Relaxed point defects in K3Pd8Hg (Cm)

Each is one defect in a periodic cell, named by the atoms that it adds and removes. Nearby atoms may have rearranged, and its site needn't be the most stable one. Unless it was free, the lattice is the bulk crystal's, which may come from another functional.

One interstitial H atom (HHgK3Pd8), relaxed in r2SCAN with the lattice free:
13
Lattice="0 -5.5113 0 4.9711 -2.7556 0.046 -3.2325 0 8.9092" pbc="T T T"
Pd 1.914 -2.774 0.062
Hg 0.02 -2.774 2.044
Pd 2.529 -6.915 2.285
Pd 2.529 -4.144 2.285
K 0.065 -5.53 3.783
Pd 3.35 -5.53 4.494
K 1.678 -2.774 5.224
H 0.211 -5.53 6.242
Pd -0.822 -4.135 6.693
Pd -0.822 -1.413 6.693
Pd 1.782 -5.53 6.942
K 1.72 -2.774 8.821
Pd -0.204 -5.53 8.926
